Relaxed surfaces of CrSe4Ag2Fe (R3m)

Miller indices refer to the conventional cell with roughly a = 3.8 Å, c = 42.3 Å. A slab's termination, or an adsorbate's site, needn't be the most stable one. Unless it was free, the lattice is the bulk crystal's, which may come from another functional.

A (01-15) slab (16 Ag, 8 Cr, 8 Fe and 32 Se atoms, net moment 24 μB), relaxed in RPBE with the first 26 atoms held:
64
Lattice="7.5141 0 0 -1.8785 15.1895 0 0 0 26.3744" pbc="T T F"
Fe 0 5.784 10.875
Fe 3.757 5.784 10.875
Ag 1.878 9.785 11.26
Ag 5.636 9.785 11.26
Se 1.879 4.09 11.376
Se 5.636 4.09 11.376
Se 0 14.428 11.833
Se 3.757 14.428 11.833
Cr 1.879 12.801 12.411
Cr 5.636 12.801 12.411
Ag 1.879 1.664 12.756
Ag 5.636 1.664 12.756
Se 0 11.08 12.953
Se 3.757 11.08 12.953
Se 0 6.186 13.421
Se 3.757 6.186 13.421
Fe 1.879 4.596 13.998
Fe 5.636 4.596 13.998
Ag 0 8.589 14.364
Ag 3.757 8.589 14.364
Se 0 2.895 14.483
Se 3.757 2.895 14.483
Se 1.879 13.235 14.942
Se 5.636 13.235 14.942
Cr 0 11.608 15.524
Cr 3.757 11.608 15.524
Se 0 8.294 7.244
Se 3.757 8.294 7.244
Fe 1.879 6.945 8.145
Fe 5.636 6.945 8.145
Se 0 5.303 8.286
Se 3.757 5.303 8.286
Se 0 0.353 8.669
Se 3.757 0.353 8.669
Ag -0.001 10.363 8.786
Ag 3.756 10.363 8.786
Cr 0 14.097 9.41
Cr 3.757 14.097 9.41
Ag 0.001 2.798 9.581
Ag 3.758 2.798 9.581
Se 1.879 12.266 9.759
Se 5.636 12.266 9.759
Se 1.879 7.364 10.564
Se 5.636 7.364 10.564
Ag -0.007 0.528 15.965
Ag 3.75 0.528 15.965
Se 1.879 9.887 15.992
Se 5.636 9.887 15.992
Se 1.879 4.986 16.676
Se 5.636 4.986 16.676
Fe 0 3.322 16.93
Fe 3.757 3.322 16.93
Ag 1.879 7.282 17.911
Ag 5.636 7.282 17.911
Se 1.877 1.958 17.951
Se 5.634 1.958 17.951
Ag -0.004 14.596 18.006
Ag 3.753 14.596 18.006
Se -0.002 12.035 18.08
Se 3.755 12.035 18.08
Cr 1.877 10.316 18.432
Cr 5.634 10.316 18.432
Se -0.001 8.824 19.252
Se 3.756 8.824 19.252

A (01-15) slab (16 Ag, 8 Cr, 8 Fe and 32 Se atoms, net moment 24.4 μB), relaxed in RPBE with the first 32 atoms held:
64
Lattice="7.5141 0 0 -1.8785 15.1895 0 0 0 26.3744" pbc="T T F"
Se 0 8.294 5.994
Se 3.757 8.294 5.994
Fe 1.879 6.945 6.895
Fe 5.636 6.945 6.895
Se 0 5.303 7.036
Se 3.757 5.303 7.036
Se 0 0.353 7.419
Se 3.757 0.353 7.419
Ag -0.001 10.363 7.536
Ag 3.756 10.363 7.536
Cr 0 14.097 8.16
Cr 3.757 14.097 8.16
Ag 0.001 2.798 8.331
Ag 3.758 2.798 8.331
Se 1.879 12.266 8.509
Se 5.636 12.266 8.509
Se 1.879 7.364 9.314
Se 5.636 7.364 9.314
Fe 0 5.784 9.625
Fe 3.757 5.784 9.625
Ag 1.878 9.785 10.01
Ag 5.636 9.785 10.01
Se 1.879 4.09 10.126
Se 5.636 4.09 10.126
Se 0 14.428 10.583
Se 3.757 14.428 10.583
Cr 1.879 12.801 11.161
Cr 5.636 12.801 11.161
Ag 1.879 1.664 11.506
Ag 5.636 1.664 11.506
Se 0 11.08 11.703
Se 3.757 11.08 11.703
Se 0 6.08 12.37
Se 3.757 6.08 12.37
Ag 0 8.537 13.107
Ag 3.757 8.537 13.107
Se 0 2.798 13.292
Se 3.757 2.798 13.292
Fe 1.878 4.655 13.291
Fe 5.635 4.655 13.291
Se 1.879 13.294 13.687
Se 5.636 13.294 13.687
Cr 0 11.634 14.253
Cr 3.757 11.634 14.253
Se 1.879 9.914 14.732
Se 5.636 9.914 14.732
Ag 0.002 0.512 14.827
Ag 3.759 0.512 14.827
Fe -0.001 3.279 15.711
Fe 3.756 3.279 15.711
Se 1.878 4.983 15.719
Se 5.635 4.983 15.719
Ag 1.879 7.373 16.736
Ag 5.636 7.373 16.736
Se 1.878 1.929 16.79
Se 5.635 1.929 16.79
Se 0 12.052 16.812
Se 3.757 12.052 16.812
Ag 0 14.591 16.854
Ag 3.757 14.591 16.854
Cr 1.879 10.358 17.176
Cr 5.636 10.358 17.176
Se 0 8.891 18.047
Se 3.757 8.891 18.047

A (01-15) slab (16 Ag, 8 Cr, 8 Fe and 32 Se atoms, net moment 25.2 μB), relaxed in RPBE with the first 32 atoms held:
64
Lattice="7.5141 0 0 -1.8785 15.1895 0 0 0 26.3744" pbc="T T F"
Se -0.001 8.824 5.872
Se 3.756 8.824 5.872
Cr 1.877 10.316 6.692
Cr 5.634 10.316 6.692
Se -0.002 12.035 7.044
Se 3.755 12.035 7.044
Ag -0.004 14.596 7.118
Ag 3.753 14.596 7.118
Se 1.877 1.958 7.174
Se 5.634 1.958 7.174
Ag 1.879 7.282 7.213
Ag 5.636 7.282 7.213
Fe 0 3.322 8.194
Fe 3.757 3.322 8.194
Se 1.879 4.986 8.448
Se 5.636 4.986 8.448
Se 1.879 9.887 9.132
Se 5.636 9.887 9.132
Ag -0.007 0.528 9.159
Ag 3.75 0.528 9.159
Cr 0 11.608 9.601
Cr 3.757 11.608 9.601
Se 1.879 13.235 10.183
Se 5.636 13.235 10.183
Se 0 2.895 10.641
Se 3.757 2.895 10.641
Ag 0 8.589 10.76
Ag 3.757 8.589 10.76
Fe 1.879 4.596 11.127
Fe 5.636 4.596 11.127
Se 0 6.186 11.703
Se 3.757 6.186 11.703
Se 0 11.117 12.186
Se 3.757 11.117 12.186
Ag 1.878 1.83 12.53
Ag 5.636 1.83 12.53
Cr 1.878 12.845 12.709
Cr 5.635 12.845 12.709
Se 0 14.496 13.177
Se 3.757 14.496 13.177
Se 1.878 4.162 13.906
Se 5.635 4.162 13.906
Ag 1.878 9.987 14.034
Ag 5.635 9.987 14.034
Fe 0 5.779 14.648
Fe 3.757 5.779 14.648
Se 1.878 7.453 14.563
Se 5.635 7.453 14.563
Se 1.878 12.39 15.384
Se 5.635 12.39 15.384
Ag 0 2.883 15.595
Ag 3.757 2.883 15.595
Cr 0 14.212 15.633
Cr 3.757 14.212 15.633
Se 0 0.432 16.428
Se 3.757 0.432 16.428
Ag -0.001 10.477 16.413
Ag 3.756 10.477 16.413
Fe 1.878 6.992 16.935
Fe 5.635 6.992 16.935
Se 0 5.342 17.106
Se 3.757 5.342 17.106
Se 0 8.341 17.846
Se 3.757 8.341 17.846

A (01-15) slab with H added as an adsorbate (16 Ag, 8 Cr, 8 Fe, 1 H and 32 Se atoms, net moment 23.5 μB), relaxed in RPBE with the first 32 atoms held:
65
Lattice="7.5141 0 0 -1.8785 15.1895 0 0 0 26.3744" pbc="T T F"
Se -0.001 8.824 5.872
Se 3.756 8.824 5.872
Cr 1.877 10.316 6.692
Cr 5.634 10.316 6.692
Se -0.002 12.035 7.044
Se 3.755 12.035 7.044
Ag -0.004 14.596 7.118
Ag 3.753 14.596 7.118
Se 1.877 1.958 7.174
Se 5.634 1.958 7.174
Ag 1.879 7.282 7.213
Ag 5.636 7.282 7.213
Fe 0 3.322 8.194
Fe 3.757 3.322 8.194
Se 1.879 4.986 8.448
Se 5.636 4.986 8.448
Se 1.879 9.887 9.132
Se 5.636 9.887 9.132
Ag -0.007 0.528 9.159
Ag 3.75 0.528 9.159
Cr 0 11.608 9.601
Cr 3.757 11.608 9.601
Se 1.879 13.235 10.183
Se 5.636 13.235 10.183
Se 0 2.895 10.641
Se 3.757 2.895 10.641
Ag 0 8.589 10.76
Ag 3.757 8.589 10.76
Fe 1.879 4.596 11.127
Fe 5.636 4.596 11.127
Se 0 6.186 11.703
Se 3.757 6.186 11.703
Se 0.006 11.095 12.189
Se 3.727 11.104 12.185
Ag 5.588 1.772 12.469
Ag 1.917 1.826 12.608
Cr 1.853 12.827 12.712
Cr 5.627 12.803 12.675
Se -0.025 14.471 13.165
Se 3.751 14.462 13.184
Ag 5.629 9.872 13.824
Se 5.694 4.087 13.901
Se 1.896 4.185 13.882
Ag 2.411 9.909 14.552
Fe 3.874 5.632 14.733
Se 2.004 7.361 14.68
Se 5.667 7.419 14.704
Fe -0.008 5.715 14.789
Ag 3.705 2.688 15.325
Se 1.915 12.4 15.335
Se 5.591 12.361 15.372
Cr 0.002 14.156 15.618
Cr 3.765 14.196 15.65
Ag 0.058 2.92 15.845
Se 0.018 0.395 16.424
Se 3.744 0.383 16.447
Ag 4.705 10.188 16.613
Ag 0.16 10.801 16.571
Fe 2.237 6.874 17.032
Se 3.876 5.052 17.126
Fe 5.528 6.874 17.065
Se 0.084 5.283 17.206
Se 0.136 8.485 17.73
Se 3.898 8.342 18.179
H 0.131 8.814 19.182

A (01-15) slab (16 Ag, 8 Cr, 8 Fe and 32 Se atoms, net moment 25.1 μB), relaxed in RPBE with the first 32 atoms held:
64
Lattice="7.5141 0 0 -1.8785 15.1895 0 0 0 26.3744" pbc="T T F"
Se -0.001 8.824 5.872
Se 3.756 8.824 5.872
Cr 1.877 10.316 6.692
Cr 5.634 10.316 6.692
Se -0.002 12.035 7.044
Se 3.755 12.035 7.044
Ag -0.004 14.596 7.118
Ag 3.753 14.596 7.118
Se 1.877 1.958 7.174
Se 5.634 1.958 7.174
Ag 1.879 7.282 7.213
Ag 5.636 7.282 7.213
Fe 0 3.322 8.194
Fe 3.757 3.322 8.194
Se 1.879 4.986 8.448
Se 5.636 4.986 8.448
Se 1.879 9.887 9.132
Se 5.636 9.887 9.132
Ag -0.007 0.528 9.159
Ag 3.75 0.528 9.159
Cr 0 11.608 9.601
Cr 3.757 11.608 9.601
Se 1.879 13.235 10.183
Se 5.636 13.235 10.183
Se 0 2.895 10.641
Se 3.757 2.895 10.641
Ag 0 8.589 10.76
Ag 3.757 8.589 10.76
Fe 1.879 4.596 11.127
Fe 5.636 4.596 11.127
Se 0 6.186 11.703
Se 3.757 6.186 11.703
Se 0.015 11.106 12.174
Se 3.743 11.116 12.18
Ag 5.624 1.772 12.443
Ag 1.793 1.844 12.738
Cr 1.848 12.819 12.716
Cr 5.616 12.821 12.691
Se -0.034 14.469 13.177
Se 3.73 14.468 13.185
Se 5.67 4.086 13.916
Se 1.926 4.249 13.865
Ag 5.754 9.989 13.916
Ag 2.534 9.918 14.349
Fe -0.048 5.743 14.629
Se 2.022 7.391 14.625
Se 5.724 7.492 14.63
Fe 3.929 5.772 14.722
Ag 0.211 2.764 15.442
Se 1.819 12.368 15.37
Se 5.559 12.39 15.398
Ag 3.639 2.808 15.513
Cr -0.043 14.148 15.631
Cr 3.707 14.17 15.638
Se -0.039 0.388 16.418
Se 3.704 0.392 16.423
Ag 4.769 10.212 16.64
Ag 0.69 10.287 16.576
Fe 2.08 6.902 16.999
Fe 5.792 6.906 16.984
Se 3.927 5.232 17.136
Se 0.163 5.272 17.073
Se 0.195 8.204 17.964
Se 3.983 8.216 18.024

A (01-15) slab with CO added as an adsorbate (16 Ag, 1 C, 8 Cr, 8 Fe, 1 O and 32 Se atoms, net moment 28.7 μB), relaxed in RPBE with the first 32 atoms held:
66
Lattice="7.5141 0 0 -1.8785 15.1895 0 0 0 26.3744" pbc="T T F"
Se -0.001 8.824 5.872
Se 3.756 8.824 5.872
Cr 1.877 10.316 6.692
Cr 5.634 10.316 6.692
Se -0.002 12.035 7.044
Se 3.755 12.035 7.044
Ag -0.004 14.596 7.118
Ag 3.753 14.596 7.118
Se 1.877 1.958 7.174
Se 5.634 1.958 7.174
Ag 1.879 7.282 7.213
Ag 5.636 7.282 7.213
Fe 0 3.322 8.194
Fe 3.757 3.322 8.194
Se 1.879 4.986 8.448
Se 5.636 4.986 8.448
Se 1.879 9.887 9.132
Se 5.636 9.887 9.132
Ag -0.007 0.528 9.159
Ag 3.75 0.528 9.159
Cr 0 11.608 9.601
Cr 3.757 11.608 9.601
Se 1.879 13.235 10.183
Se 5.636 13.235 10.183
Se 0 2.895 10.641
Se 3.757 2.895 10.641
Ag 0 8.589 10.76
Ag 3.757 8.589 10.76
Fe 1.879 4.596 11.127
Fe 5.636 4.596 11.127
Se 0 6.186 11.703
Se 3.757 6.186 11.703
Se 0.015 11.102 12.184
Se 3.746 11.105 12.164
Ag 1.891 1.763 12.358
Cr 1.906 12.819 12.716
Cr 5.646 12.806 12.687
Se 3.784 14.458 13.129
Se 0.018 14.47 13.174
Ag 5.536 9.707 13.647
Se 5.58 4.137 13.819
Se 1.815 4.075 13.926
Ag 1.161 9.778 14.302
Ag 5.535 1.619 14.436
Se 5.559 7.289 14.603
Fe -0.033 5.636 14.679
Fe 3.637 5.666 14.696
Se 1.741 7.351 15.007
Se 1.916 12.322 15.315
Se 5.691 12.331 15.309
Cr 0.027 14.088 15.615
Cr 3.787 14.054 15.584
Ag 0.251 2.828 15.882
Ag 3.349 2.828 15.921
Se 0.022 0.307 16.448
Ag -1.132 10.062 16.423
Ag 3.209 10.278 16.385
Se 3.793 0.319 16.451
Fe 5.488 6.869 17.001
Se -0.194 5.207 17.156
Se 3.654 5.214 17.163
Fe 1.723 6.79 17.444
Se 3.669 8.292 17.905
Se -0.267 8.231 17.982
C 1.747 6.392 19.168
O 1.766 6.123 20.296

A (01-15) slab (16 Ag, 8 Cr, 8 Fe and 32 Se atoms, net moment 25.5 μB), relaxed in RPBE with the first 32 atoms held:
64
Lattice="7.5141 0 0 -1.8785 15.1895 0 0 0 26.3744" pbc="T T F"
Se -0.001 8.824 5.872
Se 3.756 8.824 5.872
Cr 1.877 10.316 6.692
Cr 5.634 10.316 6.692
Se -0.002 12.035 7.044
Se 3.755 12.035 7.044
Ag -0.004 14.596 7.118
Ag 3.753 14.596 7.118
Se 1.877 1.958 7.174
Se 5.634 1.958 7.174
Ag 1.879 7.282 7.213
Ag 5.636 7.282 7.213
Fe 0 3.322 8.194
Fe 3.757 3.322 8.194
Se 1.879 4.986 8.448
Se 5.636 4.986 8.448
Se 1.879 9.887 9.132
Se 5.636 9.887 9.132
Ag -0.007 0.528 9.159
Ag 3.75 0.528 9.159
Cr 0 11.608 9.601
Cr 3.757 11.608 9.601
Se 1.879 13.235 10.183
Se 5.636 13.235 10.183
Se 0 2.895 10.641
Se 3.757 2.895 10.641
Ag 0 8.589 10.76
Ag 3.757 8.589 10.76
Fe 1.879 4.596 11.127
Fe 5.636 4.596 11.127
Se 0 6.186 11.703
Se 3.757 6.186 11.703
Se 0.001 11.095 12.177
Se 3.757 11.115 12.167
Ag 1.893 1.786 12.387
Cr 1.908 12.835 12.715
Cr 5.663 12.825 12.707
Se 3.792 14.473 13.139
Se 0.029 14.482 13.183
Se 5.598 4.179 13.833
Ag 5.517 9.85 13.833
Se 1.847 4.093 13.93
Ag 1.761 9.937 13.952
Ag 5.553 1.655 14.436
Se 5.574 7.381 14.639
Fe -0.005 5.712 14.68
Fe 3.669 5.723 14.709
Se 1.811 7.443 14.656
Se 1.962 12.357 15.379
Se 5.711 12.352 15.361
Cr 0.05 14.115 15.625
Cr 3.815 14.093 15.596
Ag 0.273 2.887 15.877
Ag 3.396 2.9 15.94
Se 0.052 0.353 16.441
Se 3.814 0.365 16.442
Ag -1.211 10.113 16.615
Ag 3.039 10.273 16.577
Fe 5.536 6.931 17.032
Fe 1.758 6.967 17.031
Se -0.082 5.292 17.162
Se 3.627 5.305 17.188
Se -0.164 8.251 18.035
Se 3.634 8.27 18.018

A (01-15) slab with H added as an adsorbate (16 Ag, 8 Cr, 8 Fe, 1 H and 32 Se atoms, net moment 22.9 μB), relaxed in RPBE with the first 32 atoms held:
65
Lattice="7.5141 0 0 -1.8785 15.1895 0 0 0 26.3744" pbc="T T F"
Se -0.001 8.824 5.872
Se 3.756 8.824 5.872
Cr 1.877 10.316 6.692
Cr 5.634 10.316 6.692
Se -0.002 12.035 7.044
Se 3.755 12.035 7.044
Ag -0.004 14.596 7.118
Ag 3.753 14.596 7.118
Se 1.877 1.958 7.174
Se 5.634 1.958 7.174
Ag 1.879 7.282 7.213
Ag 5.636 7.282 7.213
Fe 0 3.322 8.194
Fe 3.757 3.322 8.194
Se 1.879 4.986 8.448
Se 5.636 4.986 8.448
Se 1.879 9.887 9.132
Se 5.636 9.887 9.132
Ag -0.007 0.528 9.159
Ag 3.75 0.528 9.159
Cr 0 11.608 9.601
Cr 3.757 11.608 9.601
Se 1.879 13.235 10.183
Se 5.636 13.235 10.183
Se 0 2.895 10.641
Se 3.757 2.895 10.641
Ag 0 8.589 10.76
Ag 3.757 8.589 10.76
Fe 1.879 4.596 11.127
Fe 5.636 4.596 11.127
Se 0 6.186 11.703
Se 3.757 6.186 11.703
Se -0.022 11.083 12.182
Se 3.727 11.114 12.161
Ag 1.859 1.824 12.477
Cr 1.849 12.821 12.715
Cr 5.593 12.83 12.707
Se -0.037 14.464 13.194
Se 3.713 14.473 13.156
Se 5.676 4.12 13.805
Se 1.889 4.219 13.899
Ag 1.9 9.879 13.906
Ag 5.57 9.957 13.925
Ag 5.733 1.652 14.612
Se 1.922 7.379 14.641
Fe 3.885 5.67 14.688
Se 5.629 7.472 14.666
Fe -0.088 5.704 14.788
Ag 2.898 2.312 15.285
Se 1.831 12.302 15.385
Se 5.555 12.34 15.382
Cr -0.05 14.047 15.638
Cr 3.69 14.04 15.595
Ag 0.107 2.949 16.419
Se 3.697 0.257 16.544
Se 7.445 0.329 16.465
Ag 2.136 10.032 16.83
Fe 2.232 6.786 16.939
Ag 5.038 10.172 16.857
Se 3.883 5.006 17.003
Fe 5.374 6.968 17.019
Se 0.04 5.42 17.257
Se -0.236 8.904 17.718
Se 3.633 8.338 18.255
H -0.316 9.094 19.187

A (01-15) slab (16 Ag, 8 Cr, 8 Fe and 32 Se atoms, net moment 23.8 μB), relaxed in RPBE with the first 32 atoms held:
64
Lattice="7.5141 0 0 -1.8785 15.1895 0 0 0 26.3744" pbc="T T F"
Se -0.001 8.824 5.872
Se 3.756 8.824 5.872
Cr 1.877 10.316 6.692
Cr 5.634 10.316 6.692
Se -0.002 12.035 7.044
Se 3.755 12.035 7.044
Ag -0.004 14.596 7.118
Ag 3.753 14.596 7.118
Se 1.877 1.958 7.174
Se 5.634 1.958 7.174
Ag 1.879 7.282 7.213
Ag 5.636 7.282 7.213
Fe 0 3.322 8.194
Fe 3.757 3.322 8.194
Se 1.879 4.986 8.448
Se 5.636 4.986 8.448
Se 1.879 9.887 9.132
Se 5.636 9.887 9.132
Ag -0.007 0.528 9.159
Ag 3.75 0.528 9.159
Cr 0 11.608 9.601
Cr 3.757 11.608 9.601
Se 1.879 13.235 10.183
Se 5.636 13.235 10.183
Se 0 2.895 10.641
Se 3.757 2.895 10.641
Ag 0 8.589 10.76
Ag 3.757 8.589 10.76
Fe 1.879 4.596 11.127
Fe 5.636 4.596 11.127
Se 0 6.186 11.703
Se 3.757 6.186 11.703
Se -0.007 11.108 12.16
Se 3.742 11.125 12.152
Ag 1.872 1.855 12.461
Cr 1.863 12.83 12.72
Cr 5.621 12.842 12.714
Se -0.016 14.487 13.183
Se 3.732 14.466 13.185
Ag 1.914 9.772 13.706
Se 5.605 4.101 13.815
Ag 5.594 9.941 13.842
Se 1.908 4.235 13.963
Se 1.888 7.366 14.649
Se 5.633 7.478 14.629
Ag 5.556 1.632 14.667
Fe -0.148 5.686 14.67
Fe 3.88 5.739 14.675
Ag 2.738 2.225 15.313
Se 1.834 12.277 15.346
Se 5.62 12.312 15.381
Cr -0.019 14.037 15.62
Cr 3.714 13.99 15.621
Ag 0.001 2.903 16.395
Se 7.459 0.291 16.474
Se 3.728 0.239 16.565
Ag 1.543 9.926 16.607
Ag 5.962 10.057 16.76
Fe 5.527 7.045 17.038
Se 3.831 5.289 17.104
Fe 2.094 7.055 17.061
Se -0.016 5.399 17.156
Se 3.83 8.602 17.963
Se -0.029 8.36 18.093

A (01-15) slab with CO added as an adsorbate (16 Ag, 1 C, 8 Cr, 8 Fe, 1 O and 32 Se atoms, net moment 24.6 μB), relaxed in RPBE with the first 32 atoms held:
66
Lattice="7.5141 0 0 -1.8785 15.1895 0 0 0 26.3744" pbc="T T F"
Se 0 8.294 5.994
Se 3.757 8.294 5.994
Fe 1.879 6.945 6.895
Fe 5.636 6.945 6.895
Se 0 5.303 7.036
Se 3.757 5.303 7.036
Se 0 0.353 7.419
Se 3.757 0.353 7.419
Ag -0.001 10.363 7.536
Ag 3.756 10.363 7.536
Cr 0 14.097 8.16
Cr 3.757 14.097 8.16
Ag 0.001 2.798 8.331
Ag 3.758 2.798 8.331
Se 1.879 12.266 8.509
Se 5.636 12.266 8.509
Se 1.879 7.364 9.314
Se 5.636 7.364 9.314
Fe 0 5.784 9.625
Fe 3.757 5.784 9.625
Ag 1.878 9.785 10.01
Ag 5.636 9.785 10.01
Se 1.879 4.09 10.126
Se 5.636 4.09 10.126
Se 0 14.428 10.583
Se 3.757 14.428 10.583
Cr 1.879 12.801 11.161
Cr 5.636 12.801 11.161
Ag 1.879 1.664 11.506
Ag 5.636 1.664 11.506
Se 0 11.08 11.703
Se 3.757 11.08 11.703
Se 0.028 6.033 12.384
Se 3.716 6.074 12.359
Ag 0.35 8.561 12.848
Se 3.739 2.725 13.319
Se -0.016 2.802 13.306
Fe 1.946 4.593 13.318
Fe 5.53 4.619 13.268
Se 1.875 13.259 13.692
Se 5.643 13.253 13.694
Ag 5.358 7.454 13.927
Cr 3.755 11.586 14.237
Cr 0.015 11.575 14.255
Se 1.916 9.875 14.706
Ag -0.004 0.487 14.8
Se 5.61 9.913 14.799
Ag 3.772 0.455 14.864
Fe 3.689 3.238 15.724
Fe 0.02 3.263 15.72
Se 1.889 4.987 15.728
Se 5.585 4.955 15.743
Ag 2.272 7.424 16.551
Se 1.848 1.9 16.837
Se 5.611 1.923 16.78
Se 0.02 12.037 16.789
Se 3.739 12.037 16.795
Ag 5.412 7.325 16.876
Ag -0.026 14.57 16.867
Ag 3.771 14.58 16.874
Cr 1.856 10.327 17.142
Cr 5.653 10.4 17.33
Se 0.026 8.797 17.953
Se 3.715 8.932 18.209
C 5.741 11.006 19.234
O 5.797 11.365 20.323

A (01-15) slab with CO added as an adsorbate (16 Ag, 1 C, 8 Cr, 8 Fe, 1 O and 32 Se atoms, net moment 24.1 μB), relaxed in RPBE with the first 32 atoms held:
66
Lattice="7.5141 0 0 -1.8785 15.1895 0 0 0 26.3744" pbc="T T F"
Se -0.001 8.824 5.872
Se 3.756 8.824 5.872
Cr 1.877 10.316 6.692
Cr 5.634 10.316 6.692
Se -0.002 12.035 7.044
Se 3.755 12.035 7.044
Ag -0.004 14.596 7.118
Ag 3.753 14.596 7.118
Se 1.877 1.958 7.174
Se 5.634 1.958 7.174
Ag 1.879 7.282 7.213
Ag 5.636 7.282 7.213
Fe 0 3.322 8.194
Fe 3.757 3.322 8.194
Se 1.879 4.986 8.448
Se 5.636 4.986 8.448
Se 1.879 9.887 9.132
Se 5.636 9.887 9.132
Ag -0.007 0.528 9.159
Ag 3.75 0.528 9.159
Cr 0 11.608 9.601
Cr 3.757 11.608 9.601
Se 1.879 13.235 10.183
Se 5.636 13.235 10.183
Se 0 2.895 10.641
Se 3.757 2.895 10.641
Ag 0 8.589 10.76
Ag 3.757 8.589 10.76
Fe 1.879 4.596 11.127
Fe 5.636 4.596 11.127
Se 0 6.186 11.703
Se 3.757 6.186 11.703
Se 3.713 11.153 12.141
Se 0.005 11.122 12.158
Ag 1.899 1.821 12.397
Cr 1.864 12.852 12.728
Cr 5.615 12.861 12.713
Se -0.018 14.497 13.182
Se 3.733 14.493 13.192
Ag 1.898 9.557 13.47
Se 5.585 4.117 13.735
Se 1.939 4.263 13.831
Ag 5.536 9.96 13.753
Fe -0.187 5.812 14.219
Fe 3.877 5.802 14.182
Se 5.578 7.477 14.421
Ag 5.492 1.679 14.743
Se 1.908 7.279 14.669
Ag 2.647 2.235 15.272
Se 1.838 12.281 15.32
Se 5.625 12.329 15.353
Cr -0.004 14.043 15.62
Cr 3.693 13.992 15.62
Ag 1.736 9.794 16.443
Se 3.728 0.282 16.546
Se 7.46 0.253 16.529
Ag 0 2.819 16.573
Se 3.78 5.303 16.575
Ag 6.251 10.098 16.575
Se -0.038 5.399 16.704
Fe 5.504 7.041 16.846
Fe 1.999 6.839 17.195
Se 3.802 8.475 17.754
Se -0.056 8.272 17.924
C 2.084 6.308 18.869
O 2.143 5.934 19.968

A (01-15) slab with CO added as an adsorbate (16 Ag, 1 C, 8 Cr, 8 Fe, 1 O and 32 Se atoms, net moment 20.1 μB), relaxed in RPBE with the first 32 atoms held:
66
Lattice="7.5141 0 0 -1.8785 15.1895 0 0 0 26.3744" pbc="T T F"
Se 0 8.294 5.994
Se 3.757 8.294 5.994
Fe 1.879 6.945 6.895
Fe 5.636 6.945 6.895
Se 0 5.303 7.036
Se 3.757 5.303 7.036
Se 0 0.353 7.419
Se 3.757 0.353 7.419
Ag -0.001 10.363 7.536
Ag 3.756 10.363 7.536
Cr 0 14.097 8.16
Cr 3.757 14.097 8.16
Ag 0.001 2.798 8.331
Ag 3.758 2.798 8.331
Se 1.879 12.266 8.509
Se 5.636 12.266 8.509
Se 1.879 7.364 9.314
Se 5.636 7.364 9.314
Fe 0 5.784 9.625
Fe 3.757 5.784 9.625
Ag 1.878 9.785 10.01
Ag 5.636 9.785 10.01
Se 1.879 4.09 10.126
Se 5.636 4.09 10.126
Se 0 14.428 10.583
Se 3.757 14.428 10.583
Cr 1.879 12.801 11.161
Cr 5.636 12.801 11.161
Ag 1.879 1.664 11.506
Ag 5.636 1.664 11.506
Se 0 11.08 11.703
Se 3.757 11.08 11.703
Se 0 6.068 12.325
Se 3.758 6.084 12.295
Fe 1.881 4.588 13.119
Fe 5.635 4.587 13.118
Ag -0.013 8.514 13.098
Ag 3.777 8.527 13.08
Se 0 2.759 13.218
Se 3.758 2.829 13.394
Se 1.878 13.285 13.688
Se 5.635 13.273 13.685
Cr 3.751 11.615 14.234
Cr 0.006 11.618 14.261
Se 1.872 9.884 14.696
Se 5.642 9.891 14.701
Ag -0.022 0.49 14.778
Ag 3.763 0.544 14.811
Fe 0.002 3.243 15.631
Se 1.866 4.904 15.598
Se 5.65 4.903 15.597
Fe 3.757 3.395 16.083
Se 1.838 1.911 16.713
Se 5.678 1.914 16.722
Ag 1.53 7.225 16.749
Ag 5.984 7.224 16.75
Se 0.002 12.002 16.828
Se 3.753 11.999 16.791
Ag 0.023 14.55 16.755
Ag 3.725 14.553 16.78
Cr 1.905 10.284 17.137
Cr 5.608 10.289 17.142
C 3.756 3.911 17.74
Se 3.757 8.73 17.812
Se -0.001 8.905 18.148
O 3.754 4.271 18.848

A (01-15) slab (16 Ag, 8 Cr, 8 Fe and 32 Se atoms, net moment 22.5 μB), relaxed in RPBE with the first 32 atoms held:
64
Lattice="7.5141 0 0 -1.8785 15.1895 0 0 0 26.3744" pbc="T T F"
Se -0.001 8.824 5.872
Se 3.756 8.824 5.872
Cr 1.877 10.316 6.692
Cr 5.634 10.316 6.692
Se -0.002 12.035 7.044
Se 3.755 12.035 7.044
Ag -0.004 14.596 7.118
Ag 3.753 14.596 7.118
Se 1.877 1.958 7.174
Se 5.634 1.958 7.174
Ag 1.879 7.282 7.213
Ag 5.636 7.282 7.213
Fe 0 3.322 8.194
Fe 3.757 3.322 8.194
Se 1.879 4.986 8.448
Se 5.636 4.986 8.448
Se 1.879 9.887 9.132
Se 5.636 9.887 9.132
Ag -0.007 0.528 9.159
Ag 3.75 0.528 9.159
Cr 0 11.608 9.601
Cr 3.757 11.608 9.601
Se 1.879 13.235 10.183
Se 5.636 13.235 10.183
Se 0 2.895 10.641
Se 3.757 2.895 10.641
Ag 0 8.589 10.76
Ag 3.757 8.589 10.76
Fe 1.879 4.596 11.127
Fe 5.636 4.596 11.127
Se 0 6.186 11.703
Se 3.757 6.186 11.703
Se 3.741 11.155 12.145
Se -0.011 11.132 12.162
Ag 1.891 1.835 12.402
Cr 1.878 12.851 12.716
Cr 5.633 12.869 12.711
Se 0.001 14.505 13.177
Se 3.747 14.498 13.186
Ag 1.877 9.698 13.532
Se 5.543 4.137 13.731
Se 1.903 4.264 13.866
Ag 5.513 9.993 13.876
Fe 3.82 5.812 14.209
Fe -0.226 5.784 14.432
Se 1.879 7.337 14.528
Se 5.537 7.509 14.525
Ag 5.483 1.687 14.685
Ag 2.654 2.23 15.259
Se 1.873 12.298 15.331
Se 5.655 12.354 15.363
Cr 3.72 14.021 15.624
Cr 0.016 14.069 15.621
Se -0.03 0.271 16.516
Ag -0.017 2.831 16.503
Ag 2.092 9.885 16.485
Se 3.753 0.3 16.552
Se 3.734 5.336 16.629
Ag -0.932 10.272 16.613
Fe 5.493 7.042 16.931
Se -0.067 5.359 16.955
Fe 1.925 6.991 16.978
Se -0.064 8.313 17.955
Se 3.676 8.347 17.999
